Crystal record: Hf2VSi2 (P4/mbm)

Hf2VSi2 was built from Hf2TaSi2 (P4/mbm; itself a constructed crystal) by replacing Ta by V.

Method
Structure relaxed by r2SCAN in the program VASP. Relaxed separately: the machine-learned potential PET-OMat-S.

Computing times, on virtual CPUs of a shared AMD EPYC server
Method | k-points | One run
r2SCAN (VASP) | 5×5×9 | not given
r2SCAN (GPAW) | 5×5×9 | 2.3 min on 8 CPUs
OFR2 (VASP) | 5×5×9 | not given
PET-OMat-S | n/a | under 1 s on 1 CPU
One run is the wall time to compute the 10-atom cell from scratch, at fixed geometry with those k-points, plus any analysis of its bands, orbitals and charges, which differs between methods.

The density of states is a broadened average over interpolated bands, and can be 20% or more from the value at the Fermi level itself.

Structure
The crystal is tetragonal (P4/mbm). Its primitive cell in extended XYZ format, in Å:
10
Lattice="6.5921 0 0 0 6.5921 0 0 0 3.7604" pbc="T T T"
Si 2.45 5.746 1.88
Si 4.142 0.846 1.88
Si 0.846 2.45 1.88
Si 5.746 4.142 1.88
Hf 1.155 4.451 0
Hf 5.437 2.141 0
Hf 2.141 1.155 0
Hf 4.451 5.437 0
V 0 0 1.88
V 3.296 3.296 1.88

Properties
Formation energy (eV/atom): r2SCAN gives −0.773, PET-OMat-S gives −0.727
Volume per atom (Å³): r2SCAN gives 16.34, PET-OMat-S gives 16.61
Bulk modulus (GPa): PET-OMat-S gives 147
Density of states at E_F (states/eV per atom): r2SCAN gives 0.45

It has no band gap in r2SCAN, and the states at the Fermi level are mainly V d and Hf d.

Stability
At 0 K, PET-OMat-S finds no imaginary vibration in a supercell of 80 atoms.